Relaxed point defects in Ga3AlN4 (Pm)

Each is one defect in a periodic cell, named by the atoms that it adds and removes. Nearby atoms may have rearranged, and its site needn't be the most stable one. Unless it was free, the lattice is the bulk crystal's, which may come from another functional.

Sn in place of one Ga atom (Al8Ga23N32Sn, atomic moments summing to 0.7 μB), loosely relaxed in r2SCAN:
64
Lattice="-5.1353 6.3268 -5.4771 -5.1353 -6.3268 -5.4771 -5.1427 6.3268 5.4768" pbc="T T T"
N -8.37 -1.691 -8.361
N -8.37 1.69 -8.361
Ga -10.314 1.599 -8.271
Sn -7.689 -0.001 -7.293
N -10.894 3.169 -7.317
Ga -7.702 3.196 -7.324
Ga -10.269 3.156 -5.492
N -8.307 3.159 -5.454
N -13.441 6.326 -5.454
N -8.315 6.326 -5.46
N -8.389 -0.001 -5.267
N -5.825 -4.746 -4.617
N -5.821 -1.579 -4.585
N -10.973 1.599 -4.578
N -5.822 1.578 -4.585
Al -12.848 4.719 -4.636
N -10.957 4.74 -4.597
Al -7.706 4.748 -4.608
N -5.825 4.745 -4.617
Al -7.712 -1.604 -4.541
Al -7.712 1.602 -4.541
N -8.323 -1.596 -2.771
Ga -5.134 -1.581 -2.764
N -3.188 -1.566 -2.8
Ga -10.271 1.579 -2.769
N -8.323 1.595 -2.771
Ga -5.134 1.579 -2.764
N -3.188 1.565 -2.8
Ga -10.223 4.714 -2.798
N -8.283 4.736 -2.822
Ga -5.179 4.727 -2.793
Ga -10.223 7.939 -2.799
N -8.283 7.917 -2.823
N -10.895 3.166 -1.852
N -10.705 6.326 -1.86
N -10.896 9.487 -1.852
Ga -7.709 -0.001 -1.846
N -5.762 -0.001 -1.843
Ga -2.565 0 -1.844
Ga -2.566 3.13 -1.847
Ga -7.701 3.171 -1.838
N -5.759 3.157 -1.84
Ga -7.717 6.326 -1.848
N -5.747 6.327 -1.844
Ga -7.701 9.482 -1.838
Ga -10.269 -0.001 -0.02
Ga -5.141 -0.001 -0.013
Ga -10.28 3.171 -0.018
N -8.322 3.184 0.008
Ga -5.134 3.17 -0.015
N -3.171 3.166 0.023
Ga -10.238 6.326 0.016
N -8.285 6.326 0.035
Ga -5.194 6.326 0.023
Ga -10.281 9.481 -0.019
N -8.322 9.468 0.008
Al -7.712 1.607 0.841
N -5.822 1.586 0.879
Al -2.571 1.577 0.869
Al -7.717 4.741 0.898
N -5.838 4.727 0.898
Al -7.717 7.912 0.898
Ga -5.135 4.747 2.708
N -5.758 6.327 3.63

Sn in place of one Ga atom (Al8Ga23N32Sn, charge +1), loosely relaxed in HSE06:
64
Lattice="-5.1353 6.3268 -5.4771 -5.1353 -6.3268 -5.4771 -5.1427 6.3268 5.4768" pbc="T T T"
N -8.347 -1.656 -8.321
Ga -10.317 1.603 -8.264
N -8.347 1.655 -8.321
Sn -7.721 0 -7.321
N -10.896 3.171 -7.321
Ga -7.699 3.212 -7.317
Ga -10.273 3.16 -5.493
N -8.308 3.159 -5.461
N -13.446 6.326 -5.45
N -8.312 6.326 -5.463
N -8.337 -0.001 -5.374
N -5.817 -4.743 -4.603
N -5.815 -1.578 -4.591
N -10.955 1.589 -4.582
N -5.815 1.577 -4.591
Al -12.844 4.725 -4.632
N -10.952 4.744 -4.589
Al -7.709 4.75 -4.6
N -5.817 4.742 -4.603
Al -7.705 -1.61 -4.548
Al -7.705 1.609 -4.548
N -8.325 -1.586 -2.782
Ga -5.136 -1.576 -2.766
N -3.187 -1.57 -2.804
Ga -10.274 1.579 -2.764
N -8.325 1.585 -2.782
Ga -5.136 1.575 -2.766
N -3.187 1.569 -2.804
Ga -10.235 4.716 -2.792
N -8.299 4.743 -2.807
Ga -5.182 4.723 -2.787
Ga -10.235 7.936 -2.792
N -8.299 7.909 -2.807
Ga -7.708 0 -1.84
N -5.762 -0.001 -1.844
Ga -2.569 -0.001 -1.846
Ga -2.564 3.114 -1.84
N -10.898 3.169 -1.849
Ga -7.707 3.164 -1.841
N -5.76 3.155 -1.844
N -10.816 6.326 -1.846
Ga -7.703 6.326 -1.848
N -5.73 6.326 -1.847
N -10.898 9.484 -1.849
Ga -7.708 9.488 -1.841
Ga -5.138 -0.001 -0.016
Ga -10.278 3.167 -0.017
N -8.317 3.176 0.01
Ga -5.138 3.166 -0.015
N -3.173 3.166 0.016
Ga -10.237 6.326 0.022
N -8.29 6.326 0.018
Ga -5.188 6.326 0.013
Ga -10.278 9.485 -0.017
N -8.317 9.477 0.01
Al -7.708 1.601 0.845
N -5.816 1.581 0.888
Al -2.573 1.576 0.877
Al -7.712 4.742 0.891
N -5.82 4.737 0.895
Al -7.712 7.91 0.891
Ga -5.139 4.747 2.713
N -5.762 6.326 3.632
Ga -5.141 6.326 5.461

Sn in place of one Ga atom (Al8Ga23N32Sn, atomic moments summing to 0.7 μB), loosely relaxed in HSE06:
64
Lattice="-5.1353 6.3268 -5.4771 -5.1353 -6.3268 -5.4771 -5.1427 6.3268 5.4768" pbc="T T T"
N -8.374 -1.684 -8.359
N -8.374 1.684 -8.359
Ga -10.313 1.599 -8.27
Sn -7.686 0 -7.284
N -10.896 3.169 -7.318
Ga -7.704 3.184 -7.328
Ga -10.272 3.158 -5.494
N -8.308 3.158 -5.46
N -13.442 6.326 -5.46
N -8.315 6.326 -5.465
N -8.403 -0.001 -5.257
N -5.823 -4.747 -4.617
N -5.816 -1.579 -4.584
N -10.972 1.602 -4.577
N -5.816 1.577 -4.584
Al -12.85 4.72 -4.631
N -10.953 4.742 -4.596
Al -7.707 4.747 -4.61
N -5.823 4.746 -4.617
Al -7.714 -1.6 -4.544
Al -7.714 1.599 -4.544
N -8.321 -1.598 -2.768
Ga -5.132 -1.582 -2.764
N -3.185 -1.57 -2.793
Ga -10.269 1.58 -2.768
N -8.321 1.597 -2.768
Ga -5.132 1.581 -2.764
N -3.185 1.569 -2.792
Ga -10.221 4.716 -2.796
N -8.281 4.734 -2.822
Ga -5.177 4.728 -2.793
Ga -10.222 7.937 -2.796
N -8.281 7.919 -2.822
Ga -2.568 3.142 -1.85
N -10.896 3.167 -1.852
N -10.692 6.326 -1.862
N -10.896 9.486 -1.852
Ga -7.71 -0.001 -1.849
N -5.762 -0.001 -1.847
Ga -2.567 0 -1.846
Ga -7.701 3.171 -1.839
N -5.761 3.158 -1.841
Ga -7.724 6.326 -1.847
N -5.752 6.326 -1.843
Ga -7.701 9.482 -1.839
Ga -10.271 -0.001 -0.022
Ga -5.141 -0.001 -0.016
Ga -10.28 3.17 -0.019
N -8.321 3.181 0.002
Ga -5.136 3.168 -0.017
N -3.173 3.167 0.017
Ga -10.234 6.326 0.013
N -8.281 6.326 0.037
Ga -5.199 6.326 0.026
Ga -10.28 9.482 -0.019
N -8.321 9.471 0.002
Al -7.714 1.605 0.846
N -5.818 1.584 0.881
Al -2.572 1.579 0.868
Al -7.72 4.737 0.9
N -5.837 4.723 0.9
Al -7.72 7.916 0.9
Ga -5.134 4.746 2.708
N -5.759 6.326 3.627

Sn in place of one Ga atom (Al8Ga23N32Sn, charge -1), loosely relaxed in HSE06:
64
Lattice="-5.1353 6.3268 -5.4771 -5.1353 -6.3268 -5.4771 -5.1427 6.3268 5.4768" pbc="T T T"
N -8.463 -1.665 -8.349
Ga -10.386 1.583 -8.261
N -8.464 1.665 -8.349
Sn -7.585 -0.001 -7.31
Ga -7.729 3.143 -7.341
Ga -12.832 3.188 -7.317
N -10.902 3.188 -7.304
N -8.315 3.14 -5.482
Ga -10.276 3.169 -5.486
N -13.445 6.326 -5.459
Ga -10.29 6.326 -5.476
N -8.323 6.326 -5.462
N -8.466 -0.001 -5.325
N -5.82 -4.745 -4.646
Al -7.745 -1.571 -4.568
N -5.836 -1.569 -4.582
N -10.966 1.62 -4.569
Al -7.744 1.569 -4.569
N -5.836 1.567 -4.581
Al -12.88 4.727 -4.596
N -10.974 4.747 -4.575
Al -7.696 4.722 -4.637
N -5.821 4.743 -4.646
N -8.222 4.627 -2.882
N -8.221 8.026 -2.883
N -8.329 -1.571 -2.775
Ga -5.135 -1.583 -2.765
N -3.189 -1.586 -2.772
Ga -10.275 1.587 -2.767
N -8.329 1.57 -2.776
Ga -5.135 1.582 -2.765
N -3.189 1.586 -2.772
Ga -10.18 4.718 -2.791
Ga -5.25 4.743 -2.784
Ga -10.18 7.935 -2.791
N -10.913 3.181 -1.857
Ga -2.594 3.184 -1.864
N -10.912 9.472 -1.857
Ga -7.71 0 -1.842
N -5.76 -0.001 -1.839
Ga -2.579 0 -1.848
Ga -7.697 3.138 -1.84
N -5.767 3.138 -1.827
N -9.985 6.327 -1.837
Ga -7.934 6.327 -1.85
N -5.858 6.326 -1.848
Ga -10.272 -0.001 -0.03
Ga -10.288 3.184 -0.024
N -8.327 3.179 0.008
Ga -5.14 3.157 -0.009
N -3.179 3.185 -0.005
Ga -10.191 6.326 0.03
Ga -5.256 6.326 -0.003
Ga -10.288 9.468 -0.023
N -8.327 9.473 0.009
N -8.219 6.326 0.164
Al -2.56 1.604 0.84
Al -7.744 1.599 0.881
N -5.838 1.579 0.901
Al -7.707 4.728 0.926
N -5.831 4.705 0.908
Al -7.707 7.924 0.926
Ga -5.14 4.74 2.71
N -5.77 6.327 3.619

Ti in place of one Al atom (Al7Ga24N32Ti, charge -1, atomic moments summing to 1.7 μB), loosely relaxed in r2SCAN:
64
Lattice="-5.1353 6.3268 -5.4771 -5.1353 -6.3268 -5.4771 -5.1427 6.3268 5.4768" pbc="T T T"
N -8.314 -1.572 -8.275
Ga -10.273 1.581 -8.206
N -8.368 1.582 -8.058
Ga -7.702 -0.004 -7.267
N -10.906 3.177 -7.299
Ga -7.701 3.167 -7.267
N -13.516 6.13 -5.565
Ga -5.131 0.002 -5.469
Ga -10.27 3.17 -5.473
Ga -5.131 3.162 -5.468
N -8.288 6.329 -5.463
N -8.315 -0.018 -5.403
N -8.314 3.181 -5.402
N -5.783 -4.744 -4.584
Al -7.714 -1.599 -4.579
N -5.834 -1.569 -4.568
N -10.953 1.582 -4.58
Al -7.72 1.582 -4.572
N -5.831 1.582 -4.578
Al -12.855 4.711 -4.595
N -10.963 4.748 -4.582
N -5.833 4.733 -4.569
Al -7.713 4.762 -4.578
N -8.332 -1.615 -2.82
Ga -5.13 -1.588 -2.762
N -3.179 -1.591 -2.797
Ga -10.266 1.582 -2.761
N -8.317 1.582 -2.787
Ga -5.147 1.582 -2.76
N -3.195 1.582 -2.797
Ga -10.277 4.753 -2.766
N -8.332 4.778 -2.82
Ga -5.129 4.752 -2.762
Ga -10.26 7.909 -2.766
N -8.292 7.908 -2.787
Ga -7.711 -0.038 -1.86
N -10.916 3.163 -1.862
Ga -7.712 3.201 -1.86
N -5.753 -0.003 -1.839
Ga -2.579 0 -1.848
N -5.754 3.168 -1.839
Ga -2.579 3.164 -1.848
N -10.889 6.326 -1.822
Ga -7.717 6.327 -1.825
N -5.772 6.313 -1.822
N -10.888 9.492 -1.821
Ga -7.716 9.489 -1.826
N -8.382 3.359 -0.087
Ga -5.141 0.018 0.007
Ga -5.143 3.145 0.008
Ga -10.285 3.197 -0.028
N -3.155 3.161 0.014
Ga -5.136 6.32 0.004
N -8.315 6.363 0.04
N -8.315 9.453 0.039
Ga -10.283 12.621 -0.027
Ti -7.869 1.582 0.886
N -5.724 1.581 0.914
Al -2.567 1.583 0.894
N -5.828 4.742 0.895
Al -7.72 4.779 0.882
Al -7.707 7.909 0.906
Ga -5.142 4.737 2.71
N -5.78 6.327 3.617

Ti in place of one Al atom (Al7Ga24N32Ti, atomic moments summing to 0.9 μB), relaxed in r2SCAN:
64
Lattice="-5.1353 6.3268 -5.4771 -5.1353 -6.3268 -5.4771 -5.1427 6.3268 5.4768" pbc="T T T"
N -8.315 -1.581 -8.275
Ga -10.29 1.579 -8.212
N -8.338 1.571 -8.127
Ga -7.694 -0.031 -7.271
N -10.898 3.17 -7.305
Ga -7.696 3.185 -7.273
Ga -5.16 -3.138 -5.501
Ga -10.272 0 -5.475
Ga -5.131 0.003 -5.47
Ga -10.273 3.167 -5.475
Ga -5.132 3.161 -5.469
N -13.494 6.232 -5.515
N -8.294 6.331 -5.455
N -8.312 -0.012 -5.42
N -8.312 3.172 -5.423
N -5.784 -4.744 -4.581
Al -7.712 -1.591 -4.576
N -5.826 -1.574 -4.574
N -10.955 1.583 -4.581
Al -7.714 1.579 -4.577
N -5.825 1.581 -4.579
Al -12.851 4.727 -4.589
N -10.962 4.747 -4.583
N -5.829 4.736 -4.573
Al -7.714 4.755 -4.581
N -8.33 -1.601 -2.807
Ga -5.133 -1.586 -2.762
N -3.182 -1.59 -2.801
Ga -10.271 1.581 -2.764
N -8.32 1.58 -2.794
Ga -5.139 1.58 -2.763
N -3.19 1.579 -2.8
Ga -10.276 4.748 -2.768
Ga -5.13 4.749 -2.764
N -8.329 4.764 -2.812
N -8.303 7.908 -2.797
Ga -10.256 7.911 -2.745
Ga -7.704 -0.022 -1.861
N -10.909 3.164 -1.855
Ga -7.699 3.185 -1.877
N -5.753 -0.002 -1.836
Ga -2.577 0.001 -1.846
N -5.749 3.165 -1.839
Ga -2.577 3.157 -1.846
N -10.888 6.323 -1.826
Ga -7.713 6.325 -1.832
N -5.764 6.318 -1.827
N -10.891 9.493 -1.824
Ga -7.713 9.491 -1.83
N -8.351 3.266 -0.053
Ga -5.136 0.001 0.001
Ga -0.022 -0.027 -0.023
Ga -5.13 3.171 -0.001
N -3.158 3.159 0.024
N -8.313 6.346 0.032
N -8.314 9.474 0.033
Ti -7.801 1.605 0.928
N -5.761 1.587 0.912
Al -2.562 1.581 0.893
N -5.827 4.747 0.894
Al -7.715 4.772 0.886
Al -7.71 7.91 0.899
Ga -5.142 4.742 2.71
N -5.775 6.326 3.623

Ti in place of one Al atom (Al19Ga60N80Ti, charge +1), relaxed in r2SCAN:
160
Lattice="0 12.6535 0 -10.2744 6.3268 -5.4772 -5.1464 6.3268 10.9538" pbc="T T T"
N -8.334 7.907 -2.75
Ga -10.279 11.075 -2.757
N -8.323 11.072 -2.792
Ga -10.276 14.234 -2.759
N -8.322 14.234 -2.793
Ga -10.28 17.394 -2.756
N -8.324 17.396 -2.792
Ga -10.318 7.908 -2.744
Ga -5.124 7.908 -2.724
Ga -7.703 6.292 -1.801
N -5.761 6.324 -1.831
N -10.9 9.493 -1.833
Ga -7.703 9.523 -1.801
N -5.761 9.492 -1.832
N -10.898 12.653 -1.836
Ga -7.706 12.661 -1.829
N -5.755 12.653 -1.834
N -10.899 15.815 -1.836
Ga -7.706 15.808 -1.829
N -5.756 15.817 -1.834
N -10.9 18.976 -1.833
N -3.17 3.163 0.033
Ga -0.044 3.18 -0.009
N -8.317 6.324 0.042
Ga -5.136 6.327 0.011
N -3.176 6.327 0.034
Ga -0.004 6.334 -0.003
Ga -10.283 9.49 0.003
N -8.316 9.493 0.042
Ga -5.136 9.492 0.011
N -3.176 9.489 0.035
Ga -0.004 9.485 -0.002
Ga -0.045 12.639 -0.009
Ga -10.278 12.653 -0.004
N -8.313 12.655 0.033
Ga -5.137 12.655 0.003
N -3.17 12.653 0.034
Ga -10.278 15.816 -0.004
N -8.313 15.816 0.032
Ga -5.137 15.818 0.003
Ga -10.283 18.979 0.003
N -0.672 1.583 0.897
N -5.823 4.745 0.9
Al -2.582 4.748 0.903
N -0.687 4.751 0.9
Al -7.715 7.908 0.905
N -5.825 7.909 0.9
Al -2.577 7.908 0.902
N -0.686 7.909 0.9
Al -12.858 11.07 0.89
N -10.966 11.073 0.894
Al -7.714 11.078 0.905
N -5.823 11.074 0.9
Al -2.582 11.068 0.903
N -0.687 11.067 0.901
Al -12.857 14.235 0.888
N -10.965 14.235 0.895
Al -7.712 14.235 0.899
N -5.82 14.236 0.899
Al -2.582 14.235 0.9
Al -12.858 17.4 0.89
N -10.966 17.397 0.894
Al -7.715 17.392 0.905
Al -12.859 20.562 0.896
N -10.967 20.562 0.895
Ga -5.141 4.744 2.721
N -3.189 4.745 2.687
N -8.329 7.909 2.686
Ga -5.14 7.906 2.721
N -3.188 7.907 2.686
N -13.472 11.066 2.677
Ga -10.278 11.068 2.707
N -8.328 11.074 2.687
Ga -5.141 11.069 2.721
N -3.19 11.069 2.687
N -13.471 14.236 2.682
Ga -10.274 14.237 2.706
N -8.328 14.236 2.684
Ga -5.14 14.234 2.719
N -3.184 14.234 2.686
N -13.472 17.406 2.678
Ga -10.278 17.406 2.708
N -8.329 17.399 2.687
N -13.471 20.563 2.682
Ga -10.281 20.564 2.713
Ga -2.583 3.166 3.647
N -5.764 6.325 3.644
Ga -2.576 6.327 3.645
N -10.905 9.493 3.639
Ga -7.713 9.491 3.642
N -5.764 9.488 3.644
Ga -2.577 9.488 3.645
Ga -12.848 12.644 3.598
Ga -2.584 12.649 3.647
N -10.905 12.655 3.638
Ga -7.712 12.656 3.639
N -5.763 12.653 3.645
Ga -12.847 15.829 3.598
N -10.905 15.818 3.638
Ga -7.712 15.818 3.639
N -5.763 15.815 3.645
Ga -12.854 18.987 3.637
N -10.904 18.981 3.639
Ga -7.713 18.982 3.643
Ga -12.855 22.14 3.637
Ga -5.145 6.325 5.477
N -3.181 6.326 5.51
Ga -10.279 9.486 5.469
N -8.319 9.491 5.509
Ga -5.146 9.49 5.477
N -3.181 9.49 5.51
N -13.472 12.614 5.486
Ga -10.269 12.624 5.457
N -8.322 12.654 5.509
Ga -5.146 12.654 5.479
N -3.183 12.654 5.509
Ga -10.269 15.847 5.458
N -8.321 15.817 5.51
Ga -5.146 15.815 5.479
N -3.182 15.815 5.509
N -13.472 15.857 5.486
N -13.46 18.99 5.504
Ga -10.278 18.987 5.47
N -8.319 18.981 5.509
N -13.461 22.134 5.504
Al -7.72 7.909 6.373
N -5.83 7.908 6.375
Al -12.855 11.033 6.383
N -10.97 11.071 6.374
Al -7.72 11.07 6.375
N -5.832 11.072 6.374
Ti -12.886 14.235 6.375
N -10.963 14.236 6.377
Al -7.723 14.236 6.376
N -5.836 14.235 6.376
Al -12.854 17.438 6.383
N -10.969 17.401 6.375
Al -7.72 17.402 6.376
N -5.832 17.397 6.374
Al -12.858 20.562 6.376
N -10.967 20.563 6.373
Ga -5.153 7.91 8.19
Ga -10.278 11.067 8.195
N -8.332 11.072 8.161
Ga -5.151 11.078 8.189
N -8.335 14.234 8.163
Ga -5.148 14.237 8.192
Ga -10.277 17.403 8.195
N -8.331 17.396 8.162
Ga -5.152 17.395 8.19
Ga -10.282 20.562 8.191
N -8.332 20.561 8.16
Ga -7.727 9.489 9.116
N -5.771 9.492 9.114
Ga -7.719 12.649 9.124
N -5.77 12.655 9.12
Ga -7.719 15.818 9.124
N -5.77 15.817 9.12
Ga -7.727 18.98 9.117
N -5.771 18.98 9.115

Ti in place of one Al atom (Al7Ga24N32Ti, charge +1), relaxed in HSE06:
64
Lattice="-5.1353 6.3268 -5.4771 -5.1353 -6.3268 -5.4771 -5.1427 6.3268 5.4768" pbc="T T T"
N -8.322 -1.581 -8.267
Ga -10.312 1.582 -8.221
N -8.327 1.582 -8.237
Ga -7.7 -0.031 -7.284
N -10.898 3.168 -7.309
Ga -7.7 3.194 -7.284
Ga -5.178 -3.149 -5.488
Ga -5.139 0.004 -5.473
Ga -10.279 3.159 -5.477
Ga -5.139 3.159 -5.473
N -13.461 6.3 -5.463
Ga -10.264 6.299 -5.495
N -8.316 -0.003 -5.442
N -8.316 3.166 -5.442
N -8.309 6.331 -5.448
N -5.804 -4.745 -4.578
Al -7.716 -1.583 -4.575
N -5.821 -1.578 -4.576
N -10.958 1.582 -4.578
Al -7.715 1.582 -4.58
N -5.822 1.582 -4.577
Al -12.847 4.713 -4.571
N -10.958 4.746 -4.579
Al -7.716 4.747 -4.576
N -5.82 4.741 -4.576
N -8.328 -1.586 -2.791
Ga -5.138 -1.584 -2.761
N -3.186 -1.582 -2.79
Ga -10.28 1.582 -2.764
N -8.327 1.582 -2.789
Ga -5.136 1.582 -2.765
N -3.188 1.582 -2.793
Ga -10.277 4.745 -2.761
N -8.328 4.75 -2.792
Ga -5.138 4.748 -2.762
N -8.321 7.908 -2.793
Ga -10.263 7.908 -2.726
Ga -7.704 -0.008 -1.873
Ga -7.704 3.171 -1.873
N -5.761 0 -1.836
Ga -2.576 0.007 -1.84
N -10.903 3.164 -1.842
N -5.761 3.163 -1.836
Ga -2.576 3.157 -1.84
N -10.901 6.326 -1.833
Ga -7.714 6.325 -1.832
N -5.762 6.322 -1.832
N -10.901 9.491 -1.833
Ga -7.714 9.492 -1.832
Ga -0.042 -0.014 -0.011
N -8.326 3.19 0.014
Ga -5.129 3.191 -0.018
N -3.174 3.16 0.029
N -8.32 6.333 0.027
Ga -5.144 6.331 0.001
N -8.32 9.484 0.027
Ti -7.739 1.582 0.9
N -5.822 1.582 0.901
Al -2.579 1.582 0.899
N -5.823 4.745 0.899
Al -7.712 4.778 0.906
Al -7.717 7.909 0.898
Ga -5.142 4.745 2.716
N -5.768 6.326 3.636

Ti in place of one Al atom (Al7Ga24N32Ti, atomic moments summing to 0.9 μB), loosely relaxed in HSE06:
64
Lattice="-5.1353 6.3268 -5.4771 -5.1353 -6.3268 -5.4771 -5.1427 6.3268 5.4768" pbc="T T T"
N -8.318 -1.579 -8.27
Ga -10.291 1.582 -8.207
N -8.357 1.582 -8.148
Ga -7.705 -0.013 -7.282
N -10.906 3.174 -7.305
Ga -7.705 3.176 -7.281
Ga -5.16 -3.137 -5.496
Ga -5.138 0.004 -5.474
Ga -10.277 3.165 -5.476
Ga -5.139 3.159 -5.473
N -13.488 6.221 -5.507
N -8.296 6.329 -5.456
Ga -5.161 6.3 -5.495
N -8.316 -0.009 -5.427
N -8.317 3.172 -5.426
N -5.786 -4.745 -4.58
Al -7.716 -1.589 -4.578
N -5.827 -1.573 -4.574
N -10.955 1.582 -4.578
Al -7.718 1.582 -4.576
N -5.825 1.581 -4.577
Al -12.854 4.715 -4.585
N -10.959 4.747 -4.581
N -5.827 4.736 -4.573
Al -7.716 4.752 -4.578
N -8.332 -1.599 -2.803
Ga -5.136 -1.584 -2.762
N -3.184 -1.584 -2.793
Ga -10.276 1.581 -2.761
N -8.323 1.581 -2.784
Ga -5.142 1.582 -2.762
N -3.19 1.581 -2.792
Ga -10.28 4.749 -2.765
Ga -5.135 4.748 -2.762
N -8.332 4.761 -2.804
Ga -10.261 7.91 -2.753
N -8.304 7.908 -2.789
Ga -7.711 -0.025 -1.863
Ga -7.71 3.187 -1.864
N -5.76 -0.002 -1.838
Ga -2.577 0.001 -1.843
N -10.909 3.164 -1.849
N -5.759 3.166 -1.839
Ga -2.577 3.162 -1.843
N -10.897 6.327 -1.831
Ga -7.716 6.325 -1.829
N -5.77 6.316 -1.828
N -10.898 9.491 -1.83
Ga -7.717 9.491 -1.829
Ga -5.129 -0.004 -0.008
Ga -5.127 3.17 -0.009
N -3.16 3.161 0.02
N -8.35 3.267 -0.03
N -8.319 6.347 0.031
Ga -5.141 6.326 0.001
N -8.32 9.469 0.031
Ti -7.776 1.581 0.89
N -5.746 1.584 0.899
Al -2.569 1.582 0.897
N -5.824 4.745 0.896
Al -7.719 4.775 0.892
Al -7.715 7.908 0.901
Ga -5.145 4.742 2.712
N -5.774 6.326 3.628

Ti in place of one Al atom (Al7Ga24N32Ti, charge -1, atomic moments summing to 1.7 μB), relaxed in HSE06:
64
Lattice="-5.1353 6.3268 -5.4771 -5.1353 -6.3268 -5.4771 -5.1427 6.3268 5.4768" pbc="T T T"
N -8.318 -1.578 -8.271
Ga -10.28 1.582 -8.193
N -8.38 1.582 -8.049
Ga -7.705 -0.005 -7.274
N -10.915 3.181 -7.298
Ga -7.705 3.169 -7.273
N -13.513 6.132 -5.563
Ga -5.133 0.003 -5.47
Ga -10.273 3.168 -5.476
Ga -5.134 3.161 -5.471
N -8.285 6.329 -5.461
N -8.315 -0.015 -5.411
N -8.315 3.179 -5.411
N -5.763 -4.745 -4.579
Al -7.714 -1.594 -4.579
N -5.83 -1.569 -4.57
N -10.949 1.581 -4.578
Al -7.72 1.582 -4.57
N -5.827 1.582 -4.577
Al -12.855 4.711 -4.594
N -10.958 4.744 -4.581
N -5.83 4.732 -4.569
Al -7.714 4.757 -4.578
N -8.335 -1.614 -2.818
Ga -5.134 -1.588 -2.761
N -3.183 -1.585 -2.794
Ga -10.27 1.582 -2.757
N -8.32 1.582 -2.783
Ga -5.147 1.581 -2.76
N -3.194 1.582 -2.794
Ga -10.281 4.751 -2.766
N -8.335 4.777 -2.818
Ga -5.134 4.752 -2.761
Ga -10.27 7.908 -2.767
N -8.3 7.909 -2.79
Ga -7.714 -0.036 -1.86
N -10.916 3.164 -1.858
Ga -7.713 3.2 -1.86
N -5.757 -0.004 -1.842
Ga -2.579 0.001 -1.844
N -5.756 3.166 -1.843
Ga -2.578 3.162 -1.844
N -10.893 6.324 -1.822
Ga -7.723 6.328 -1.827
N -5.779 6.31 -1.821
N -10.893 9.493 -1.823
Ga -7.723 9.489 -1.826
N -8.377 3.359 -0.086
Ga -5.136 0.007 -0.001
Ga -10.28 3.198 -0.027
Ga -5.135 3.156 -0.001
N -3.148 3.161 0.017
Ga -5.137 6.322 0.001
N -8.317 6.364 0.037
N -8.318 9.453 0.037
Ga -10.281 12.618 -0.028
Ti -7.852 1.582 0.891
N -5.694 1.582 0.899
Al -2.554 1.581 0.895
N -5.822 4.746 0.896
Al -7.719 4.78 0.884
Al -7.709 7.909 0.906
Ga -5.145 4.74 2.712
N -5.781 6.327 3.619
